Relaxed surfaces of K2Si2O5 (Pccn)

Miller indices refer to the conventional cell with roughly a = 12.4 Å, b = 18.0 Å, c = 5.2 Å. A slab's termination, or an adsorbate's site, needn't be the most stable one. Unless it was free, the lattice is the bulk crystal's, which may come from another functional.

A (110) slab (32 K, 80 O and 32 Si atoms), relaxed in r2SCAN:
144
Lattice="5.2107 0 0 0 21.8837 0 0 0 36.1226" pbc="T T F"
K 1.27 10.716 7.873
K 3.941 21.657 7.873
O 3.878 10.859 8.445
O 1.333 21.801 8.445
K 3.988 4.787 8.735
K 1.223 15.729 8.735
O 1.367 4.799 9.226
O 3.844 15.741 9.226
O 1.161 2.213 9.807
K 3.862 8.363 9.787
O 4.05 13.155 9.807
K 1.349 19.305 9.787
Si 1.418 0.607 9.878
O 1.247 8.972 9.903
Si 3.793 11.549 9.878
O 3.964 19.914 9.903
Si 1.429 3.714 10.386
Si 3.781 14.656 10.386
O 2.909 0.384 10.543
O 2.301 11.326 10.543
Si 1.178 10.195 10.929
O 4.906 10.894 10.902
Si 4.032 21.137 10.929
O 0.305 21.836 10.902
O 2.918 3.702 11.091
O 2.293 14.643 11.091
O 3.934 6.153 11.379
O 1.276 17.094 11.379
O 0.303 4.015 11.547
O 4.908 14.957 11.547
K 1.33 6.813 11.561
K 3.881 17.755 11.561
Si 4.029 4.63 11.859
Si 1.182 15.572 11.859
O 1.459 9.645 12.432
O 3.752 20.586 12.432
O 3.773 4.538 13.463
O 1.438 15.48 13.463
Si 1.186 9.377 14.017
Si 4.024 20.319 14.017
K 3.877 7.24 14.07
K 1.334 18.182 14.07
O 1.289 7.82 14.326
O 3.921 18.762 14.326
O 4.89 9.939 14.353
O 0.321 20.881 14.353
O 2.283 10.261 14.854
O 2.927 21.202 14.854
O 0.299 3.328 15.027
Si 4.023 4.013 14.986
O 4.912 14.27 15.027
Si 1.188 14.955 14.986
O 2.905 2.871 15.337
O 2.306 13.813 15.337
Si 3.791 10.357 15.492
Si 1.419 21.299 15.492
O 1.164 0.977 15.894
O 4.047 11.918 15.894
Si 1.417 2.584 15.964
O 3.931 5.251 15.988
Si 3.794 13.526 15.964
O 1.28 16.193 15.988
K 1.326 5.859 16.223
K 3.885 16.801 16.223
O 3.901 9.455 16.799
O 1.31 20.397 16.799
K 1.273 9.55 17.441
K 3.937 20.492 17.441
O 1.328 3.081 17.477
O 3.883 14.023 17.477
K 3.932 7.037 18.002
K 1.278 17.979 18.002
K 3.932 3.132 18.121
K 1.278 14.074 18.121
O 1.328 7.088 18.645
O 3.883 18.029 18.645
K 1.273 0.619 18.681
K 3.937 11.561 18.681
O 3.901 0.714 19.323
O 1.31 11.656 19.323
K 1.326 4.31 19.9
K 3.885 15.252 19.9
O 3.931 4.918 20.135
O 1.28 15.86 20.135
Si 1.417 7.584 20.159
O 1.164 9.192 20.229
Si 3.794 18.526 20.159
O 4.047 20.134 20.229
Si 1.419 10.754 20.63
Si 3.791 21.695 20.63
O 2.905 7.297 20.785
O 2.306 18.239 20.785
Si 4.023 6.156 21.136
O 0.299 6.84 21.095
Si 1.188 17.098 21.136
O 4.912 17.782 21.095
O 2.927 10.85 21.269
O 2.283 21.792 21.269
O 4.89 0.23 21.77
O 1.289 2.349 21.796
O 0.321 11.172 21.77
O 3.921 13.291 21.796
Si 1.186 0.792 22.106
K 3.877 2.928 22.053
Si 4.024 11.733 22.106
K 1.334 13.87 22.053
O 3.773 5.631 22.66
O 1.438 16.573 22.66
O 1.459 0.524 23.69
O 3.752 11.466 23.69
Si 4.029 5.539 24.264
Si 1.182 16.481 24.264
K 1.33 3.356 24.562
O 0.303 6.154 24.576
K 3.881 14.297 24.562
O 4.908 17.096 24.576
O 3.934 4.016 24.743
O 1.276 14.958 24.743
O 2.918 6.467 25.031
O 2.293 17.409 25.031
O 0.305 10.217 25.22
Si 4.032 10.916 25.193
O 4.906 21.159 25.22
Si 1.178 21.858 25.193
O 2.909 9.785 25.579
O 2.301 20.727 25.579
Si 1.429 6.455 25.737
Si 3.781 17.396 25.737
O 1.247 1.197 26.22
Si 1.418 9.561 26.245
O 3.964 12.139 26.22
Si 3.793 20.503 26.245
K 3.862 1.806 26.335
O 1.161 7.955 26.315
K 1.349 12.748 26.335
O 4.05 18.897 26.315
O 1.367 5.37 26.896
O 3.844 16.312 26.896
K 3.988 5.382 27.388
K 1.223 16.324 27.388
O 1.333 10.252 27.678
O 3.878 21.194 27.678
K 3.941 10.395 28.25
K 1.27 21.337 28.25

A (010) slab (16 K, 40 O and 16 Si atoms), relaxed in r2SCAN:
72
Lattice="5.2107 0 0 0 12.4094 0 0 0 34.5513" pbc="T T F"
K 1.256 1.609 7.641
K 3.861 4.595 7.641
O 3.864 1.92 8.097
O 1.259 4.285 8.097
Si 3.793 2.237 9.66
Si 1.188 3.967 9.66
O 2.311 2.83 10.056
O 4.916 3.375 10.056
O 4.056 0.91 10.561
O 1.451 5.295 10.561
K 3.867 8.246 11.267
K 1.261 10.368 11.267
O 1.268 7.772 11.524
O 3.873 10.842 11.524
Si 1.196 6.217 11.873
Si 3.802 12.397 11.873
O 2.32 0.373 12.471
O 4.926 5.831 12.471
O 4.926 0.378 13.005
O 2.321 5.827 13.005
Si 1.197 0.041 13.614
Si 3.803 6.164 13.614
O 3.89 7.693 14.071
O 1.284 10.921 14.071
K 1.285 8.232 14.437
K 3.89 10.382 14.437
O 1.444 1.006 14.9
O 4.05 5.198 14.9
O 4.886 2.807 15.651
O 2.28 3.398 15.651
Si 1.179 2.225 15.951
Si 3.784 3.98 15.951
K 3.943 7.299 16.79
K 1.337 11.315 16.79
O 1.324 7.871 17.113
O 3.929 10.744 17.113
O 1.282 1.666 17.439
O 3.887 4.539 17.439
K 3.873 1.094 17.762
K 1.268 5.111 17.762
Si 1.426 8.429 18.6
Si 4.032 10.185 18.6
O 2.93 9.011 18.9
O 0.325 9.603 18.9
O 1.161 7.211 19.651
O 3.766 11.403 19.651
K 1.321 2.027 20.114
K 3.926 4.177 20.114
O 3.926 1.489 20.48
O 1.321 4.716 20.48
Si 1.408 6.246 20.938
Si 4.013 12.368 20.938
O 2.89 6.582 21.546
O 0.284 12.032 21.546
O 0.285 6.578 22.08
O 2.89 12.036 22.08
Si 1.409 0.013 22.679
Si 4.014 6.192 22.679
O 1.337 1.567 23.028
O 3.943 4.638 23.028
K 3.949 2.042 23.284
K 1.344 4.163 23.284
O 3.76 7.115 23.99
O 1.154 11.499 23.99
O 0.295 9.035 24.495
O 2.9 9.579 24.495
Si 4.023 8.442 24.892
Si 1.418 10.172 24.892
O 3.952 8.124 26.454
O 1.347 10.49 26.454
K 1.349 7.814 26.91
K 3.955 10.8 26.91

A (121) slab (48 K, 120 O and 48 Si atoms), relaxed in r2SCAN with the first 78 atoms held:
216
Lattice="13.459 0 0 4.0346 20.4262 0 0 0 28.7729" pbc="T T F"
O 2.441 7.859 12.02
O 7.184 14.427 12.125
O 10.958 17.32 12.24
O 9.908 7.713 12.293
O 13.682 10.605 12.409
O 4.966 17.174 12.514
O 4.158 0.226 12.721
O 13.102 1.891 12.653
K 5.09 9.063 12.662
O 8.376 12.088 12.683
K 13.821 19.259 12.695
Si 12.634 3.349 13.088
K 6.886 2.35 13.206
K 4.082 5.03 13.234
K 15.659 12.592 13.151
Si 7.832 13.461 13.277
K 12.813 15.225 13.267
O 7.555 8.274 13.413
O 16.285 18.469 13.447
Si 2.195 7.662 13.628
O 11.13 3.356 13.734
Si 9.001 7.646 13.656
O 9.464 1.28 13.799
O 4.738 11.478 13.829
Si 4.203 17.763 13.837
Si 10.856 17.778 13.808
O 1.433 6.235 13.876
K 10.954 12.192 13.901
O 10.075 19.206 13.881
K 2.181 1.95 13.957
Si 13.643 10.121 13.976
O 9.067 14.27 13.972
O 8.9 6.089 14.149
O 14.674 8.865 14.12
O 13.665 3.929 14.211
Si 8.841 20.234 14.165
O 6.546 4.846 14.308
O 12.139 9.581 14.33
O 15.277 15.041 14.342
O 3.572 7.731 14.431
O 6.71 13.192 14.442
O 12.303 17.926 14.465
Si 10.008 2.539 14.608
O 9.949 16.684 14.623
O 5.183 18.843 14.562
O 4.175 13.907 14.653
K 12.633 0.396 14.816
O 9.782 8.502 14.801
Si 5.206 12.651 14.797
O 8.773 3.567 14.892
Si 1.187 5.009 14.936
K 7.895 10.58 14.872
O 14.111 11.295 14.944
O 3.957 16.538 14.897
O 5.35 1.066 14.974
Si 7.993 4.994 14.964
O 7.719 19.416 15.038
Si 3.194 15.111 15.145
Si 9.848 15.126 15.117
O 2.564 4.304 15.326
O 11.294 14.498 15.36
K 6.036 7.547 15.506
Si 11.016 9.311 15.496
K 14.767 17.743 15.539
K 3.19 10.18 15.622
K 11.963 20.423 15.566
Si 6.214 19.423 15.685
O 1.712 0.455 16.119
O 10.656 2.12 16.052
K 5.027 3.514 16.078
O 10.473 10.684 16.09
K 13.758 13.709 16.111
O 13.883 5.599 16.259
O 5.167 12.167 16.364
O 7.891 5.453 16.532
O 8.94 15.06 16.48
O 11.665 8.345 16.648
O 2.949 14.914 16.753
O 5.045 9.916 7.878
K 11.179 1.195 8.159
K 7.106 11.453 8.175
O 13.281 19.619 8.181
O 15.464 13.627 8.478
K 4.317 14.743 8.566
O 6.39 3.002 8.704
O 1.66 4.424 8.767
K 8.717 4.487 8.845
K 6.111 7.739 8.814
O 10.426 14.598 8.75
K 14.847 17.732 8.869
K 13.059 14.236 9.156
K 4.2 4.057 9.332
Si 14.484 5.703 9.323
Si 4.451 10.209 9.318
O 0.946 0.136 9.359
O 9.736 10.447 9.37
O 3.532 11.577 9.435
O 11.505 3.495 9.498
Si 9.879 15.819 9.497
O 7.031 13.663 9.561
Si 12.979 20.164 9.633
O 8.128 1.171 9.677
O 12.943 5.807 9.662
O 1.847 6.992 9.652
Si 15.838 12.733 9.738
O 10.703 17.147 9.664
Si 11.005 9.688 9.802
O 3.469 8.964 9.861
Si 6.947 2.288 10
O 10.995 8.12 9.989
Si 6.228 19.917 9.982
O 8.458 7.127 10.085
O 3.75 17.409 10.124
O 3.526 0.297 10.199
O 12.353 10.4 10.159
O 14.472 11.909 10.272
O 8.516 15.805 10.297
K 0.947 2.536 10.378
Si 11.872 4.742 10.383
O 5.673 10.265 10.391
O 5.908 15.906 10.394
O 14.385 20.38 10.422
K 9.74 12.775 10.493
Si 3.128 7.57 10.565
Si 7.15 14.871 10.554
O 6.215 18.467 10.602
O 12.071 19.143 10.63
O 10.556 5.646 10.711
O 4.34 6.54 10.682
Si 9.884 7.125 10.759
O 13.108 16.648 10.818
Si 11.811 17.57 10.847
O 5.792 1.418 10.902
Si 5.11 17.232 10.891
O 7.601 3.368 11.012
O 2.939 13.63 10.955
Si 13.189 11.498 11.138
K 7.95 9.853 11.311
K 16.666 20.014 11.31
Si 4.274 1.217 11.4
K 9.953 2.316 11.405
K 5.221 12.544 11.438
O 12.238 12.701 11.548
O 3.463 2.562 11.637
O 12.624 4.368 11.794
K 6.919 5.752 11.762
K 15.676 15.951 11.756
K 3.172 6.821 17.016
K 11.93 17.021 17.011
O 6.225 18.404 16.979
O 15.386 20.211 17.136
O 6.61 10.071 17.225
K 13.627 10.228 17.335
K 4.861 0.031 17.368
Si 10.54 1.129 17.373
K 2.182 2.759 17.463
K 10.898 12.92 17.462
Si 5.659 11.274 17.635
O 2.451 9.142 17.818
O 11.247 19.404 17.761
O 9.022 0.928 17.871
Si 7.038 5.202 17.926
Si 13.738 5.541 17.882
O 5.74 6.124 17.955
Si 8.965 15.648 18.014
O 6.777 3.63 18.143
O 14.508 16.233 18.091
O 8.293 17.126 18.062
O 12.634 4.305 18.171
Si 11.699 7.902 18.219
Si 15.721 15.202 18.208
K 9.109 9.998 18.28
O 4.464 2.392 18.351
O 12.941 6.866 18.379
O 13.176 12.508 18.382
Si 6.976 18.03 18.39
K 4.442 20.236 18.395
O 10.333 6.968 18.476
O 4.377 10.863 18.501
O 11.288 2.049 18.574
O 1.64 5.364 18.649
O 6.496 12.372 18.614
O 10.39 15.645 18.688
Si 7.867 0.059 18.773
Si 12.621 2.855 18.791
O 7.853 14.652 18.783
O 15.379 13.809 18.912
Si 3.01 10.039 19.035
Si 7.844 13.084 18.971
O 6.686 1.175 19.096
Si 5.869 2.608 19.14
O 8.145 5.625 19.109
O 3.543 15.78 19.121
O 5.906 16.966 19.111
O 11.818 9.109 19.211
Si 8.97 6.954 19.276
O 15.316 11.195 19.338
O 7.344 19.277 19.275
O 13.869 2.21 19.413
O 9.113 12.325 19.403
K 14.649 18.715 19.441
Si 14.398 12.563 19.455
Si 4.365 17.07 19.45
K 5.79 8.536 19.616
K 4.002 5.041 19.904
K 10.132 18.285 19.928
O 8.422 8.174 20.023
K 12.737 15.033 19.959
O 3.73 18.348 20.006
O 12.459 19.77 20.069
K 14.531 8.03 20.207
O 3.385 9.146 20.294
K 3.635 1.151 20.614
O 5.567 3.153 20.591
K 11.742 11.319 20.598
O 13.804 12.856 20.895

A (121) slab (80 K, 200 O and 80 Si atoms), relaxed in r2SCAN with the first 78 atoms held:
360
Lattice="13.459 0 0 4.0346 20.4262 0 0 0 37.252" pbc="T T F"
O 13.883 5.599 16.259
O 5.167 12.167 16.364
O 7.891 5.453 16.532
O 8.94 15.06 16.48
O 11.665 8.345 16.648
O 2.949 14.914 16.753
K 3.073 6.803 16.902
O 6.358 9.828 16.923
K 11.804 16.999 16.935
O 15.119 20.057 16.893
O 6.175 18.392 16.96
Si 10.617 1.089 17.327
K 4.869 0.09 17.446
K 13.642 10.332 17.391
K 2.064 2.77 17.473
Si 5.815 11.201 17.516
K 10.795 12.965 17.506
O 5.537 6.014 17.652
O 14.268 16.209 17.687
Si 6.984 5.386 17.896
Si 13.637 5.402 17.868
O 9.113 1.096 17.974
Si 8.839 15.518 18.048
O 11.482 19.446 18.039
O 12.874 3.975 18.116
O 2.721 9.218 18.068
K 8.937 9.932 18.141
Si 15.645 15.503 18.076
O 8.058 16.946 18.121
Si 11.626 7.861 18.215
O 7.049 12.01 18.212
K 4.198 20.116 18.196
O 6.882 3.829 18.389
O 12.657 6.605 18.36
Si 6.824 17.974 18.404
O 11.648 1.67 18.45
O 4.529 2.586 18.547
O 10.122 7.321 18.57
O 13.259 12.781 18.582
O 1.555 5.471 18.67
O 4.693 10.932 18.682
O 10.285 15.666 18.705
Si 7.99 0.279 18.848
O 16.625 16.583 18.802
O 15.616 11.647 18.892
O 7.932 14.424 18.863
O 7.765 6.242 19.04
Si 3.188 10.391 19.037
O 6.756 1.307 19.131
K 5.877 8.32 19.111
O 15.399 14.278 19.136
K 14.65 18.563 19.056
Si 5.975 2.734 19.204
Si 12.628 2.749 19.176
O 12.093 9.035 19.184
O 7.367 19.232 19.213
O 5.701 17.156 19.278
Si 7.83 12.866 19.356
Si 14.636 12.851 19.384
O 0.546 2.044 19.565
O 9.277 12.238 19.6
K 4.019 5.287 19.746
Si 8.999 7.051 19.736
K 12.75 15.483 19.779
K 9.945 18.163 19.806
K 14.631 7.92 19.861
Si 4.197 17.163 19.925
K 3.01 1.254 20.317
O 8.456 8.424 20.329
O 12.673 20.287 20.292
K 11.741 11.449 20.35
O 3.729 18.621 20.359
O 11.866 3.339 20.499
O 3.149 9.907 20.604
O 6.923 12.8 20.72
O 5.874 3.193 20.772
O 9.647 6.085 20.888
O 14.39 12.654 20.993
O 5.031 9.899 7.89
K 10.919 1.304 8.083
K 7.126 11.43 8.196
O 13.22 19.619 8.229
O 15.435 13.603 8.486
K 4.284 14.74 8.569
O 6.451 3.073 8.761
O 1.64 4.508 8.763
K 6.064 7.708 8.801
O 10.439 14.666 8.769
K 8.693 4.557 8.85
K 14.861 17.777 8.877
K 13.048 14.256 9.114
K 4.167 4.017 9.211
Si 14.444 5.77 9.331
Si 4.463 10.229 9.33
O 1.066 0.123 9.419
O 11.457 3.529 9.44
O 9.69 10.471 9.358
O 3.537 11.591 9.434
Si 9.872 15.888 9.501
O 7.083 13.658 9.561
O 8.145 1.199 9.723
O 12.9 5.835 9.668
O 1.767 7.086 9.67
Si 15.819 12.717 9.747
O 10.68 17.226 9.683
Si 12.971 20.175 9.687
Si 10.955 9.708 9.792
O 3.502 8.986 9.929
O 8.404 7.123 10.018
O 10.937 8.143 9.992
Si 6.322 19.856 10.04
Si 6.99 2.343 10.058
O 12.306 10.424 10.137
O 3.766 17.394 10.101
O 3.675 0.15 10.227
K 0.843 2.542 10.277
O 14.487 11.842 10.285
O 8.487 15.871 10.261
Si 11.819 4.759 10.353
O 5.693 10.332 10.386
O 5.882 15.847 10.416
O 14.397 20.394 10.434
K 9.736 12.805 10.476
O 4.259 6.485 10.611
Si 3.098 7.577 10.566
Si 7.176 14.87 10.55
O 10.503 5.661 10.676
Si 9.813 7.131 10.726
O 13.113 16.654 10.734
O 6.237 18.407 10.66
O 12.082 19.172 10.715
Si 11.83 17.587 10.848
O 5.815 1.496 10.939
Si 5.102 17.188 10.904
O 2.899 13.621 10.968
O 7.66 3.388 11.089
Si 13.17 11.493 11.125
K 16.697 19.994 11.28
Si 4.288 1.234 11.364
K 9.998 2.328 11.44
K 7.94 9.867 11.351
K 5.221 12.611 11.443
O 3.374 2.528 11.47
O 12.261 12.737 11.508
O 12.539 4.348 11.765
K 6.902 5.758 11.795
K 15.665 15.966 11.766
O 2.465 7.839 12.052
O 7.274 14.426 12.116
O 9.787 7.689 12.259
O 11.024 17.263 12.255
O 13.582 10.583 12.413
O 4.907 17.101 12.518
O 13.088 1.903 12.644
K 5 9.198 12.628
O 8.455 12.085 12.722
O 4.189 0.363 12.76
K 13.839 19.383 12.79
K 3.938 4.973 12.959
K 12.759 15.13 13.039
Si 12.605 3.354 13.08
K 15.707 12.534 13.161
K 6.999 2.266 13.297
Si 7.876 13.451 13.29
O 7.487 8.284 13.444
O 16.278 18.478 13.451
Si 8.924 7.634 13.664
Si 2.199 7.689 13.651
O 11.136 3.374 13.787
Si 4.176 17.742 13.841
Si 10.867 17.783 13.809
O 10.057 19.198 13.815
O 9.499 1.273 13.895
K 2.128 1.947 13.857
O 1.415 6.273 13.883
O 4.726 11.48 13.854
K 11.001 12.19 13.867
Si 13.596 10.117 13.979
O 9.088 14.285 13.982
O 13.661 3.984 14.144
O 8.843 6.078 14.134
O 14.681 8.906 14.125
Si 8.86 20.248 14.176
O 6.5 4.827 14.316
O 12.111 9.521 14.312
O 15.262 15.03 14.328
O 6.715 13.188 14.418
O 3.569 7.758 14.455
O 12.301 17.954 14.479
O 5.206 18.804 14.527
O 9.949 16.701 14.63
Si 10.015 2.561 14.663
O 4.187 13.922 14.662
K 12.615 0.394 14.81
O 9.759 8.473 14.785
Si 5.207 12.66 14.801
O 8.766 3.573 14.922
Si 1.179 5.027 14.921
K 7.882 10.579 14.887
O 14.015 11.315 14.935
O 3.924 16.546 14.923
O 5.396 1.03 15.036
Si 7.951 4.982 14.962
O 7.715 19.421 15.01
Si 3.176 15.106 15.139
Si 9.862 15.142 15.124
O 2.558 4.303 15.264
O 11.317 14.522 15.341
K 5.996 7.54 15.502
Si 10.991 9.285 15.486
K 14.755 17.726 15.533
K 3.181 10.206 15.64
K 11.962 20.41 15.594
Si 6.211 19.41 15.666
O 1.691 0.443 16.079
O 10.681 2.165 16.1
K 5.002 3.527 16.063
O 10.454 10.668 16.062
K 13.748 13.745 16.106
K 1.066 4.507 21.146
O 4.36 7.585 21.19
K 9.812 14.725 21.189
O 4.134 16.088 21.152
O 13.123 17.809 21.173
K 11.633 8.046 21.612
Si 12.638 19.269 21.586
K 13.518 0.527 21.719
K 8.818 10.712 21.75
K 6.887 18.268 21.658
Si 3.823 8.967 21.766
O 3.497 3.73 21.911
O 12.256 13.95 21.988
Si 4.952 3.111 22.128
Si 11.638 3.147 22.113
O 9.418 17.223 22.216
O 11.134 19.257 22.242
O 10.89 1.706 22.329
O 14.258 6.937 22.317
Si 13.635 13.226 22.331
Si 6.863 13.27 22.29
O 6.048 14.679 22.33
K 6.932 7.674 22.365
K 15.658 17.858 22.442
Si 9.607 5.592 22.451
O 5.055 9.779 22.467
O 4.865 1.552 22.622
O 10.627 4.33 22.59
Si 4.799 15.692 22.589
O 13.642 19.874 22.725
O 2.513 0.299 22.773
O 8.099 5.065 22.834
O 11.245 10.494 22.797
O 13.011 3.222 22.924
O 2.703 8.731 22.94
O 8.314 13.425 22.936
O 13.592 9.346 23.127
O 5.971 12.174 23.118
O 14.612 14.268 23.108
Si 9.988 18.43 23.076
O 5.726 3.967 23.27
Si 14.677 8.136 23.273
Si 3.947 0.47 23.443
Si 10.638 0.51 23.411
K 3.813 6.062 23.385
O 10.088 6.772 23.398
O 13.399 11.979 23.369
K 12.686 16.305 23.396
O 5.315 16.98 23.357
O 8.792 19.481 23.437
O 3.678 14.879 23.465
Si 5.89 10.618 23.588
Si 12.616 10.563 23.601
O 7.327 9.968 23.809
O 16.029 20.2 23.801
Si 6.938 4.801 23.962
K 7.815 15.987 23.955
K 12.566 5.719 24.091
K 2.055 3.122 24.213
Si 15.668 14.898 24.172
K 10.876 13.28 24.293
O 6.359 6.167 24.53
O 10.625 17.89 24.492
K 5.01 19.296 24.462
K 9.814 9.055 24.624
O 15.185 16.349 24.608
O 9.907 1.152 24.734
O 14.691 7.67 24.839
O 3.79 0.99 24.997
O 5.027 10.564 24.993
O 7.54 3.826 25.136
O 12.349 10.414 25.2
K 12.608 2.287 25.486
K 7.912 12.494 25.457
O 15.734 13.904 25.487
O 2.553 5.515 25.744
K 9.593 5.641 25.809
O 11.44 15.725 25.782
K 4.816 15.925 25.812
K 6.874 8.386 25.901
Si 10.526 17.019 25.888
K 15.61 18.685 25.972
Si 1.644 6.76 26.127
O 7.154 14.864 26.163
Si 9.712 1.064 26.348
O 11.915 4.632 26.284
O 8.999 16.756 26.313
Si 2.984 0.666 26.404
O 1.701 1.599 26.518
Si 5.001 11.121 26.526
O 6.767 19.506 26.537
O 10.555 11.767 26.641
O 4.311 12.591 26.576
O 12.612 20.272 26.592
Si 7.638 3.382 26.702
Si 11.716 10.676 26.686
O 8.932 2.406 26.836
K 5.078 5.447 26.776
O 4.451 18.284 26.818
O 9.121 7.92 26.866
Si 2.996 13.493 26.899
O 6.327 2.381 26.991
O 13.786 6.411 26.967
K 13.971 15.711 26.975
O 11.139 18.103 27.025
O 2.509 7.829 27.115
O 11.048 0.859 27.151
O 6.41 11.129 27.234
Si 7.824 15.91 27.194
Si 12.527 18.823 27.212
O 11.312 9.267 27.323
O 3.877 10.109 27.26
Si 12.454 5.535 27.505
Si 3.859 8.544 27.46
O 6.669 17.054 27.529
O 4.134 1.026 27.569
O 13.047 11.166 27.582
O 15.373 12.418 27.584
Si 5.878 18.504 27.565
O 7.731 4.595 27.691
Si 4.942 2.365 27.751
O 11.277 6.661 27.818
O 3.357 14.723 27.812
O 13.748 18.129 27.833
O 5.124 7.781 27.894
Si 10.352 8.023 27.922
Si 13.83 12.482 27.921
K 10.647 14.235 28.041
K 1.766 3.996 28.138
K 13.412 0.475 28.375
K 6.121 13.695 28.402
O 4.375 3.586 28.483
K 8.75 10.544 28.451
O 13.174 13.745 28.489
O 8.363 15.179 28.492
K 10.53 3.512 28.683
O 12.838 4.649 28.766
O 5.628 19.059 29.023
K 7.688 6.823 29.056
K 3.895 16.948 29.169
O 9.783 8.353 29.362
